Relaxed structures: P4/mmm MnAl(201) on Cmc21 Si2N2O(100)

4 cells of MnAl(201) on 3 of Si2N2O(100), with [010] along [010]; the film is strained by −1.6% and −4.0% in the plane and +3.1% along its normal. The learned potential PET-MAD placed the film on the substrate, for up to three pairs of terminations. DFT then relaxed up to 6 Å on each side of the interface, with the rest of the substrate held and the rest of the film rigid, and the same atoms of each slab alone.

The strained slab of P4/mmm MnAl(201) alone (36 Al and 36 Mn atoms), relaxed in r2SCAN+rVV10:
72
Lattice="0 5.4893 0 -14.5465 0 0 0 0 25.6" pbc="T T F"
Mn -12.769 2.344 7.209
Mn -5.496 2.344 7.209
Mn -12.769 5.089 7.209
Mn -5.496 5.089 7.209
Al -7.683 0.972 7.797
Al -0.409 0.972 7.797
Al -7.683 3.717 7.797
Al -0.409 3.717 7.797
Mn -9.934 2.344 8.272
Mn -2.661 2.344 8.272
Mn -9.934 5.089 8.272
Mn -2.661 5.089 8.272
Al -11.968 0.972 9.278
Al -4.694 0.972 9.278
Al -11.968 3.717 9.278
Al -4.694 3.717 9.278
Mn -14.063 2.344 9.915
Mn -6.79 2.344 9.915
Mn -14.063 5.089 9.915
Mn -6.79 5.089 9.915
Al -8.914 0.972 10.402
Al -1.641 0.972 10.402
Al -8.914 3.717 10.402
Al -1.641 3.717 10.402
Mn -10.953 2.344 11.188
Mn -3.68 2.344 11.188
Mn -10.953 5.089 11.188
Mn -3.68 5.089 11.188
Al -13.044 0.972 11.857
Al -5.771 0.972 11.857
Al -13.044 3.717 11.857
Al -5.771 3.717 11.857
Mn -7.892 2.344 12.46
Mn -0.619 2.344 12.46
Mn -7.892 5.089 12.46
Mn -0.619 5.089 12.46
Al -9.969 0.972 13.134
Al -2.696 0.972 13.134
Al -9.969 3.717 13.134
Al -2.696 3.717 13.134
Mn -12.034 2.344 13.803
Mn -4.761 2.344 13.803
Mn -12.034 5.089 13.803
Mn -4.761 5.089 13.803
Al -14.099 0.972 14.471
Al -6.826 0.972 14.471
Al -14.099 3.717 14.471
Al -6.826 3.717 14.471
Mn -8.891 2.344 15.14
Mn -1.618 2.344 15.14
Mn -8.891 5.089 15.14
Mn -1.618 5.089 15.14
Al -10.956 0.972 15.808
Al -3.683 0.972 15.808
Al -10.956 3.717 15.808
Al -3.683 3.717 15.808
Mn -13.022 2.344 16.477
Mn -5.748 2.344 16.477
Mn -13.022 5.089 16.477
Mn -5.748 5.089 16.477
Al -7.813 0.972 17.145
Al -0.54 0.972 17.145
Al -7.813 3.717 17.145
Al -0.54 3.717 17.145
Mn -9.879 2.344 17.814
Mn -2.605 2.344 17.814
Mn -9.879 5.089 17.814
Mn -2.605 5.089 17.814
Al -11.944 0.972 18.482
Al -4.67 0.972 18.482
Al -11.944 3.717 18.482
Al -4.67 3.717 18.482

The strained slab of P4/mmm MnAl(201) alone (36 Al and 36 Mn atoms), relaxed in r2SCAN+rVV10:
72
Lattice="0 5.4893 0 -14.5465 0 0 0 0 25.6" pbc="T T F"
Al -12.832 1.061 7.29
Al -5.559 1.061 7.29
Al -12.832 3.805 7.29
Al -5.559 3.805 7.29
Mn -7.7 2.433 7.878
Mn -0.426 2.433 7.878
Mn -7.7 5.178 7.878
Mn -0.426 5.178 7.878
Al -9.866 1.061 8.395
Al -2.592 1.061 8.395
Al -9.866 3.805 8.395
Al -2.592 3.805 8.395
Mn -11.873 2.433 9.222
Mn -4.6 2.433 9.222
Mn -11.873 5.178 9.222
Mn -4.6 5.178 9.222
Al -13.957 1.061 9.882
Al -6.684 1.061 9.882
Al -13.957 3.805 9.882
Al -6.684 3.805 9.882
Mn -8.817 2.433 10.492
Mn -1.543 2.433 10.492
Mn -8.817 5.178 10.492
Mn -1.543 5.178 10.492
Al -10.889 1.061 11.165
Al -3.615 1.061 11.165
Al -10.889 3.805 11.165
Al -3.615 3.805 11.165
Mn -12.969 2.433 11.861
Mn -5.695 2.433 11.861
Mn -12.969 5.178 11.861
Mn -5.695 5.178 11.861
Al -7.787 1.061 12.482
Al -0.514 1.061 12.482
Al -7.787 3.805 12.482
Al -0.514 3.805 12.482
Mn -9.874 2.433 13.134
Mn -2.601 2.433 13.134
Mn -9.874 5.178 13.134
Mn -2.601 5.178 13.134
Al -11.939 1.061 13.803
Al -4.666 1.061 13.803
Al -11.939 3.805 13.803
Al -4.666 3.805 13.803
Mn -14.005 2.433 14.471
Mn -6.731 2.433 14.471
Mn -14.005 5.178 14.471
Mn -6.731 5.178 14.471
Al -8.796 1.061 15.14
Al -1.523 1.061 15.14
Al -8.796 3.805 15.14
Al -1.523 3.805 15.14
Mn -10.861 2.433 15.808
Mn -3.588 2.433 15.808
Mn -10.861 5.178 15.808
Mn -3.588 5.178 15.808
Al -12.927 1.061 16.477
Al -5.653 1.061 16.477
Al -12.927 3.805 16.477
Al -5.653 3.805 16.477
Mn -7.718 2.433 17.145
Mn -0.445 2.433 17.145
Mn -7.718 5.178 17.145
Mn -0.445 5.178 17.145
Al -9.784 1.061 17.814
Al -2.51 1.061 17.814
Al -9.784 3.805 17.814
Al -2.51 3.805 17.814
Mn -11.849 2.433 18.482
Mn -4.575 2.433 18.482
Mn -11.849 5.178 18.482
Mn -4.575 5.178 18.482
